Relaxed crystal structures

BaPd2Pb2 (C2/m), relaxed in r2SCAN:
{"group": "C2/m", "cell": {"a": 11.65, "b": 4.807, "c": 5.148, "beta": 110.48}, "sites": [["Ba", "2a", 0, 0, 0], ["Pd", "4i", 0.2501, 0, 0.8338], ["Pb", "4i", 0.3494, 0, 0.4066]]}

Ba5Pd2Pb (I4/mcm), relaxed in r2SCAN:
{"group": "I4/mcm", "cell": {"a": 8.741, "c": 16.089}, "sites": [["Ba", "4c", 0, 0, 0], ["Ba", "16l", 0.1724, 0.6724, 0.1353], ["Pd", "8h", 0.3834, 0.8834, 0], ["Pb", "4a", 0, 0, 0.25]]}

Ba9Pd (Immm), relaxed in r2SCAN:
{"group": "Immm", "cell": {"a": 12.999, "b": 15.716, "c": 11.649}, "sites": [["Ba", "8m", 0.1502, 0, 0.1801], ["Ba", "8l", 0, 0.2588, 0.1844], ["Ba", "8n", 0.2787, 0.207, 0], ["Ba", "4h", 0, 0.12, 0.5], ["Ba", "4f", 0.1692, 0.5, 0], ["Ba", "4j", 0.5, 0, 0.1632], ["Pd", "4g", 0, 0.1149, 0]]}

Pd2Pb15 (I4/m), relaxed in r2SCAN:
{"group": "I4/m", "cell": {"a": 7.784, "c": 16.52}, "sites": [["Pb", "8h", 0.3028, 0.1245, 0], ["Pb", "16i", 0.1338, 0.3283, 0.1614], ["Pb", "4e", 0, 0, 0.2783], ["Pb", "2b", 0, 0, 0.5], ["Pd", "4e", 0, 0, 0.0947]]}

Ba5PdPb4 (P-1), relaxed in r2SCAN:
{"group": "P-1", "cell": {"a": 8.426, "b": 9.982, "c": 11.06, "alpha": 100.06, "beta": 67.75, "gamma": 75.73}, "sites": [["Ba", "2i", 0.134, 0.2365, 0.8922], ["Ba", "2i", 0.5458, 0.4362, 0.2762], ["Ba", "2i", 0.9369, 0.664, 0.6848], ["Ba", "2i", 0.306, 0.8756, 0.0739], ["Ba", "2i", 0.7355, 0.0663, 0.468], ["Pd", "2i", 0.8704, 0.0935, 0.1356], ["Pb", "2i", 0.2856, 0.3113, 0.5546], ["Pb", "2i", 0.6944, 0.5129, 0.95], ["Pb", "2i", 0.1013, 0.709, 0.3405], ["Pb", "2i", 0.5149, 0.9121, 0.7347]]}

Ba5PdZn4 (P-1), relaxed in r2SCAN:
{"group": "P-1", "cell": {"a": 7.941, "b": 9.489, "c": 10.588, "alpha": 102.42, "beta": 68.45, "gamma": 78.12}, "sites": [["Ba", "2i", 0.1435, 0.249, 0.8998], ["Ba", "2i", 0.5599, 0.4595, 0.2818], ["Ba", "2i", 0.936, 0.6634, 0.6808], ["Ba", "2i", 0.3128, 0.8776, 0.0818], ["Ba", "2i", 0.7416, 0.0763, 0.482], ["Pd", "2i", 0.8677, 0.1037, 0.1472], ["Zn", "2i", 0.2743, 0.2871, 0.5392], ["Zn", "2i", 0.6751, 0.4875, 0.9251], ["Zn", "2i", 0.0751, 0.6901, 0.3207], ["Zn", "2i", 0.4883, 0.8839, 0.7226]]}

Ba6PdHg3 (Immm), relaxed in r2SCAN:
{"group": "Immm", "cell": {"a": 12.723, "b": 12.869, "c": 9.775}, "sites": [["Ba", "8n", 0.2512, 0.2627, 0], ["Ba", "8l", 0, 0.1479, 0.2205], ["Ba", "8m", 0.3362, 0, 0.2272], ["Pd", "4e", 0.1478, 0, 0], ["Hg", "4f", 0.3779, 0.5, 0], ["Hg", "4g", 0, 0.3794, 0], ["Hg", "4h", 0, 0.3433, 0.5]]}

Ba5PdPbSi (Fmmm), relaxed in r2SCAN:
{"group": "Fmmm", "cell": {"a": 12.521, "b": 12.257, "c": 16.375}, "sites": [["Ba", "8e", 0.25, 0.25, 0], ["Ba", "16m", 0, 0.1781, 0.1354], ["Ba", "16n", 0.3221, 0, 0.1354], ["Pd", "8g", 0.1109, 0, 0], ["Si", "8h", 0, 0.3971, 0], ["Pb", "8f", 0.25, 0.25, 0.25]]}
